Relaxed structures from a DFT study of the Si adatom on Si/Ti-terminated C54 TiSi2(100)

They can include metastable forms and reference structures, such as a clean host or a free molecule. Learned potentials proposed many of the starting structures, and made any amorphous part.

A slab (Si65Ti32), relaxed in r2SCAN with the first 36 atoms held:
97
Lattice="11.8455 0 0 0.4161 11.8382 0 0 0 23" pbc="T T F"
Si 2.033 0.962 6.5
Si 7.956 0.962 6.5
Ti 0.104 2.96 6.5
Ti 6.027 2.96 6.5
Si 4.098 4.957 6.5
Si 10.021 4.957 6.5
Si 2.241 6.881 6.5
Si 8.164 6.881 6.5
Ti 0.312 8.879 6.5
Ti 6.235 8.879 6.5
Si 4.306 10.876 6.5
Si 10.229 10.876 6.5
Ti 0 0 7.695
Ti 5.923 0 7.695
Si 3.994 1.998 7.695
Si 9.917 1.998 7.695
Si 2.137 3.921 7.695
Si 8.06 3.921 7.695
Ti 0.208 5.919 7.695
Ti 6.131 5.919 7.695
Si 4.202 7.917 7.695
Si 10.125 7.917 7.695
Si 2.345 9.84 7.695
Si 8.268 9.84 7.695
Ti 2.961 0 8.889
Ti 8.884 0 8.889
Si 1.033 1.998 8.889
Si 6.955 1.998 8.889
Si 5.098 3.921 8.889
Si 11.021 3.921 8.889
Ti 3.169 5.919 8.889
Ti 9.092 5.919 8.889
Si 1.241 7.917 8.889
Si 7.163 7.917 8.889
Si 5.306 9.84 8.889
Si 11.229 9.84 8.889
Si 5.222 6.864 10.046
Si 5.009 0.994 10.059
Si 10.928 0.977 10.075
Ti 3.06 2.957 10.081
Ti 8.982 2.964 10.078
Si 1.122 4.932 10.07
Si 7.05 4.948 10.063
Si 11.139 6.897 10.072
Ti 3.275 8.867 10.065
Ti 9.206 8.885 10.074
Si 1.33 10.874 10.074
Si 7.253 10.858 10.056
Si 4.344 10.914 11.245
Si 2.05 0.945 11.306
Si 7.906 0.94 11.286
Ti 6.011 2.957 11.328
Ti 11.947 2.953 11.347
Si 4.092 4.953 11.289
Si 10.005 4.972 11.32
Si 2.228 6.865 11.284
Si 8.182 6.877 11.275
Ti 0.317 8.887 11.34
Ti 6.266 8.85 11.27
Si 10.221 10.902 11.28
Si 9.734 2.053 12.394
Ti 6.139 5.924 12.427
Si 4.197 7.817 12.405
Si 2.527 9.794 12.36
Ti 11.835 0.013 12.515
Si 3.965 2.026 12.529
Si 2.117 3.944 12.518
Si 8.036 3.958 12.49
Ti 0.215 5.932 12.474
Si 10.149 7.898 12.502
Si 8.306 9.83 12.466
Ti 5.91 0.003 12.57
Si 5.263 9.703 13.424
Ti 8.865 0.028 13.685
Si 1.233 1.907 13.709
Si 5.042 4.021 13.694
Ti 3.202 5.916 13.679
Ti 9.021 5.958 13.673
Si 7.186 7.913 13.71
Si 11.015 9.932 13.651
Ti 3.393 11.782 13.67
Si 6.99 1.921 13.783
Si 10.954 4.273 14.038
Si 1.31 7.604 14.081
Si 1.386 10.21 14.405
Si 10.84 1.628 14.459
Si 4.861 1.301 14.838
Ti 3.045 3.105 14.841
Ti 8.868 3.132 14.816
Ti 3.435 8.837 14.824
Ti 9.227 8.768 14.823
Si 7.381 10.515 14.808
Si 6.901 4.966 14.88
Si 11.1 6.775 14.946
Si 5.337 6.863 14.851
Si 1.128 5.082 14.952
Si 5.122 10.819 15.516

A slab (Si65Ti32), relaxed in r2SCAN with the first 36 atoms held:
97
Lattice="11.8455 0 0 0.4161 11.8382 0 0 0 23" pbc="T T F"
Si 2.033 0.962 6.5
Si 7.956 0.962 6.5
Ti 0.104 2.96 6.5
Ti 6.027 2.96 6.5
Si 4.098 4.957 6.5
Si 10.021 4.957 6.5
Si 2.241 6.881 6.5
Si 8.164 6.881 6.5
Ti 0.312 8.879 6.5
Ti 6.235 8.879 6.5
Si 4.306 10.876 6.5
Si 10.229 10.876 6.5
Ti 0 0 7.695
Ti 5.923 0 7.695
Si 3.994 1.998 7.695
Si 9.917 1.998 7.695
Si 2.137 3.921 7.695
Si 8.06 3.921 7.695
Ti 0.208 5.919 7.695
Ti 6.131 5.919 7.695
Si 4.202 7.917 7.695
Si 10.125 7.917 7.695
Si 2.345 9.84 7.695
Si 8.268 9.84 7.695
Ti 2.961 0 8.889
Ti 8.884 0 8.889
Si 1.033 1.998 8.889
Si 6.955 1.998 8.889
Si 5.098 3.921 8.889
Si 11.021 3.921 8.889
Ti 3.169 5.919 8.889
Ti 9.092 5.919 8.889
Si 1.241 7.917 8.889
Si 7.163 7.917 8.889
Si 5.306 9.84 8.889
Si 11.229 9.84 8.889
Si 5.015 0.969 10.042
Si 10.934 0.983 10.06
Ti 3.059 2.961 10.069
Ti 8.987 2.959 10.071
Si 1.12 4.945 10.064
Si 7.04 4.954 10.066
Si 5.218 6.902 10.068
Si 11.141 6.892 10.066
Ti 3.275 8.88 10.077
Ti 9.202 8.871 10.077
Si 7.254 10.846 10.057
Si 1.33 10.852 10.063
Si 7.937 0.926 11.264
Si 2.005 0.951 11.259
Ti 6.033 2.938 11.286
Ti 0.108 2.959 11.337
Si 4.102 4.983 11.255
Si 10.005 4.978 11.294
Si 2.264 6.86 11.308
Si 8.155 6.867 11.289
Ti 0.317 8.872 11.334
Ti 6.236 8.877 11.345
Si 4.33 10.904 11.276
Si 10.235 10.897 11.274
Si 3.941 1.942 12.375
Si 9.786 2.018 12.387
Si 8.088 3.919 12.448
Ti 12.051 5.919 12.44
Si 2.473 9.825 12.41
Si 8.355 9.806 12.427
Ti 0.001 0.023 12.508
Ti 5.934 0 12.534
Si 2.136 3.954 12.479
Ti 6.121 5.935 12.531
Si 4.173 7.923 12.504
Si 10.137 7.888 12.505
Si 5.038 3.81 13.478
Ti 2.961 0.005 13.685
Ti 8.846 0.021 13.672
Si 1.25 1.954 13.707
Si 7.02 1.989 13.746
Ti 3.229 5.881 13.671
Ti 9.015 5.928 13.669
Si 5.168 9.933 13.717
Si 11.033 9.95 13.658
Si 7.221 7.842 13.795
Si 10.967 4.233 13.961
Si 1.277 7.585 14.01
Si 10.887 1.531 14.463
Si 1.356 10.36 14.487
Si 4.871 1.398 14.646
Si 7.364 10.358 14.607
Ti 8.979 3.02 14.801
Si 7.071 4.661 14.788
Si 5.143 7.166 14.823
Ti 3.262 8.85 14.816
Ti 9.28 8.753 14.838
Ti 3.075 3.181 14.874
Si 1.125 5.082 14.898
Si 11.1 6.748 14.919
Si 4.864 4.921 15.62

A slab (Si65Ti32), relaxed in r2SCAN with the first 36 atoms held:
97
Lattice="11.8455 0 0 0.4161 11.8382 0 0 0 23" pbc="T T F"
Si 2.033 0.962 6.5
Si 7.956 0.962 6.5
Ti 0.104 2.96 6.5
Ti 6.027 2.96 6.5
Si 4.098 4.957 6.5
Si 10.021 4.957 6.5
Si 2.241 6.881 6.5
Si 8.164 6.881 6.5
Ti 0.312 8.879 6.5
Ti 6.235 8.879 6.5
Si 4.306 10.876 6.5
Si 10.229 10.876 6.5
Ti 0 0 7.695
Ti 5.923 0 7.695
Si 3.994 1.998 7.695
Si 9.917 1.998 7.695
Si 2.137 3.921 7.695
Si 8.06 3.921 7.695
Ti 0.208 5.919 7.695
Ti 6.131 5.919 7.695
Si 4.202 7.917 7.695
Si 10.125 7.917 7.695
Si 2.345 9.84 7.695
Si 8.268 9.84 7.695
Ti 2.961 0 8.889
Ti 8.884 0 8.889
Si 1.033 1.998 8.889
Si 6.955 1.998 8.889
Si 5.098 3.921 8.889
Si 11.021 3.921 8.889
Ti 3.169 5.919 8.889
Ti 9.092 5.919 8.889
Si 1.241 7.917 8.889
Si 7.163 7.917 8.889
Si 5.306 9.84 8.889
Si 11.229 9.84 8.889
Si 1.119 4.926 10.049
Si 1.327 10.89 10.043
Si 5.011 0.983 10.083
Si 10.928 0.966 10.058
Ti 8.993 2.947 10.074
Ti 3.074 2.961 10.079
Si 7.053 4.944 10.073
Si 5.215 6.883 10.072
Si 11.142 6.898 10.05
Ti 3.273 8.898 10.067
Ti 9.186 8.87 10.073
Si 7.253 10.858 10.087
Si 2.21 6.841 11.238
Si 2.036 0.965 11.285
Si 7.938 0.963 11.343
Ti 0.112 2.965 11.316
Ti 6.016 2.984 11.328
Si 4.078 4.977 11.299
Si 10.051 4.975 11.279
Si 8.176 6.849 11.28
Ti 6.238 8.857 11.341
Ti 12.136 8.903 11.266
Si 4.347 10.89 11.317
Si 10.212 10.879 11.278
Si 4.006 7.963 12.348
Si 8.254 3.841 12.394
Si 2.347 9.933 12.421
Ti 12.259 11.822 12.424
Si 9.942 1.94 12.481
Si 4.005 1.993 12.508
Si 2.153 3.915 12.504
Ti 0.213 5.911 12.521
Ti 6.135 5.899 12.51
Si 10.106 7.913 12.457
Si 8.254 9.833 12.514
Ti 6.344 11.835 12.57
Si 1.302 8.011 13.425
Ti 2.898 0.012 13.691
Si 1.053 1.922 13.661
Si 4.906 3.99 13.737
Si 10.979 3.994 13.739
Ti 9.121 5.887 13.679
Ti 3.175 5.969 13.67
Si 7.391 7.811 13.654
Si 11.208 9.848 13.707
Ti 9.365 11.793 13.68
Si 7.149 4.257 14.428
Si 5.173 7.609 14.367
Si 5.198 10.316 14.355
Si 7.084 1.28 14.689
Si 11.075 0.91 14.844
Si 4.822 1.173 14.814
Ti 9.097 2.767 14.797
Ti 2.987 2.917 14.836
Si 1.219 4.728 14.801
Si 11.093 7.145 14.781
Ti 3.115 8.925 14.839
Ti 9.246 8.865 14.824
Si 1.208 10.84 14.85
Si 7.429 10.661 14.904
Si 1.5 7 15.573

A slab (Si65Ti32), relaxed in r2SCAN with the first 36 atoms held:
97
Lattice="11.8455 0 0 0.4161 11.8382 0 0 0 23" pbc="T T F"
Si 2.033 0.962 6.5
Si 7.956 0.962 6.5
Ti 0.104 2.96 6.5
Ti 6.027 2.96 6.5
Si 4.098 4.957 6.5
Si 10.021 4.957 6.5
Si 2.241 6.881 6.5
Si 8.164 6.881 6.5
Ti 0.312 8.879 6.5
Ti 6.235 8.879 6.5
Si 4.306 10.876 6.5
Si 10.229 10.876 6.5
Ti 0 0 7.695
Ti 5.923 0 7.695
Si 3.994 1.998 7.695
Si 9.917 1.998 7.695
Si 2.137 3.921 7.695
Si 8.06 3.921 7.695
Ti 0.208 5.919 7.695
Ti 6.131 5.919 7.695
Si 4.202 7.917 7.695
Si 10.125 7.917 7.695
Si 2.345 9.84 7.695
Si 8.268 9.84 7.695
Ti 2.961 0 8.889
Ti 8.884 0 8.889
Si 1.033 1.998 8.889
Si 6.955 1.998 8.889
Si 5.098 3.921 8.889
Si 11.021 3.921 8.889
Ti 3.169 5.919 8.889
Ti 9.092 5.919 8.889
Si 1.241 7.917 8.889
Si 7.163 7.917 8.889
Si 5.306 9.84 8.889
Si 11.229 9.84 8.889
Si 5.015 0.954 10.043
Si 10.934 0.98 10.07
Ti 3.067 2.946 10.067
Ti 8.992 2.973 10.069
Si 1.121 4.948 10.074
Si 7.041 4.948 10.058
Si 5.219 6.904 10.058
Si 11.139 6.899 10.076
Ti 3.272 8.868 10.077
Ti 9.193 8.886 10.077
Si 1.329 10.85 10.071
Si 7.255 10.859 10.056
Si 4.12 4.986 11.25
Si 2.021 0.937 11.273
Si 7.965 0.943 11.269
Ti 6.051 2.931 11.268
Ti 0.112 2.965 11.349
Si 10.015 4.992 11.281
Si 2.257 6.849 11.307
Si 8.14 6.866 11.285
Ti 6.227 8.876 11.324
Si 4.307 10.883 11.284
Si 10.214 10.904 11.293
Ti 0.312 8.872 11.352
Ti 5.931 0.007 12.43
Si 3.995 1.91 12.424
Si 9.856 2.02 12.43
Si 2.263 3.891 12.393
Si 10.005 7.973 12.429
Ti 0.001 0.02 12.541
Si 8.085 3.916 12.462
Ti 6.124 5.928 12.515
Ti 12.041 5.931 12.541
Si 4.186 7.927 12.517
Si 2.414 9.818 12.456
Si 8.245 9.874 12.492
Si 5.066 3.82 13.434
Ti 8.868 0.027 13.664
Si 6.969 1.953 13.732
Si 10.856 3.985 13.711
Ti 3.192 5.871 13.678
Ti 9.088 5.936 13.678
Si 5.276 9.964 13.716
Ti 3.382 11.835 13.682
Si 1.21 1.912 13.809
Si 1.396 7.837 13.778
Si 7.21 7.817 13.754
Si 11.078 9.951 13.765
Si 1.22 4.42 14.53
Si 10.834 1.401 14.616
Si 11 7.438 14.587
Si 1.415 10.479 14.63
Ti 8.922 2.971 14.829
Si 7.098 4.718 14.768
Si 5.141 7.125 14.817
Ti 3.343 8.916 14.838
Ti 9.046 9.029 14.832
Si 5.104 0.934 14.873
Ti 3.246 2.955 14.853
Si 7.141 10.944 14.887
Si 4.858 4.854 15.584

A slab (Si65Ti32), relaxed in r2SCAN with the first 36 atoms held:
97
Lattice="11.8455 0 0 0.4161 11.8382 0 0 0 23" pbc="T T F"
Si 2.033 0.962 6.5
Si 7.956 0.962 6.5
Ti 0.104 2.96 6.5
Ti 6.027 2.96 6.5
Si 4.098 4.957 6.5
Si 10.021 4.957 6.5
Si 2.241 6.881 6.5
Si 8.164 6.881 6.5
Ti 0.312 8.879 6.5
Ti 6.235 8.879 6.5
Si 4.306 10.876 6.5
Si 10.229 10.876 6.5
Ti 0 0 7.695
Ti 5.923 0 7.695
Si 3.994 1.998 7.695
Si 9.917 1.998 7.695
Si 2.137 3.921 7.695
Si 8.06 3.921 7.695
Ti 0.208 5.919 7.695
Ti 6.131 5.919 7.695
Si 4.202 7.917 7.695
Si 10.125 7.917 7.695
Si 2.345 9.84 7.695
Si 8.268 9.84 7.695
Ti 2.961 0 8.889
Ti 8.884 0 8.889
Si 1.033 1.998 8.889
Si 6.955 1.998 8.889
Si 5.098 3.921 8.889
Si 11.021 3.921 8.889
Ti 3.169 5.919 8.889
Ti 9.092 5.919 8.889
Si 1.241 7.917 8.889
Si 7.163 7.917 8.889
Si 5.306 9.84 8.889
Si 11.229 9.84 8.889
Si 5.008 0.971 10.069
Si 10.929 0.982 10.07
Ti 3.058 2.945 10.073
Ti 8.982 2.955 10.076
Si 1.116 4.934 10.054
Si 7.04 4.95 10.063
Si 5.223 6.905 10.054
Si 11.144 6.888 10.063
Ti 3.281 8.894 10.074
Ti 9.202 8.883 10.077
Si 1.331 10.867 10.068
Si 7.256 10.856 10.071
Si 4.081 4.979 11.233
Si 2.257 6.86 11.233
Si 2.005 0.948 11.298
Si 7.927 0.929 11.291
Ti 6.019 2.954 11.31
Ti 11.939 2.954 11.349
Si 10.004 4.973 11.283
Si 8.182 6.864 11.285
Ti 0.32 8.884 11.309
Si 4.333 10.891 11.299
Si 10.258 10.91 11.291
Ti 6.246 8.885 11.351
Si 3.925 2.007 12.405
Si 9.795 2.042 12.427
Ti 0.221 5.909 12.447
Ti 6.116 5.929 12.446
Si 2.412 9.832 12.405
Si 8.393 9.796 12.426
Si 2.119 3.935 12.475
Si 8.046 3.949 12.472
Si 4.22 7.905 12.476
Si 10.139 7.887 12.473
Ti 0.013 0.022 12.579
Ti 6.325 11.818 12.579
Ti 3.169 5.919 13.53
Ti 2.961 0.001 13.7
Ti 8.883 0 13.706
Si 7.049 1.96 13.706
Si 5.056 3.973 13.656
Ti 9.096 5.917 13.662
Si 1.284 7.867 13.65
Si 11.135 9.879 13.707
Si 1.22 1.996 13.767
Si 10.969 4.043 13.78
Si 7.219 7.782 13.79
Si 5.115 9.844 13.768
Si 4.84 1.533 14.614
Si 10.823 1.548 14.564
Si 1.498 10.308 14.615
Si 7.358 10.283 14.558
Ti 8.891 3.131 14.822
Si 6.951 4.961 14.846
Si 11.238 6.884 14.847
Ti 9.294 8.707 14.823
Ti 3.019 3.332 14.948
Si 1.064 5.128 14.923
Si 5.272 6.713 14.922
Ti 3.317 8.507 14.947
Si 3.165 5.923 16.087
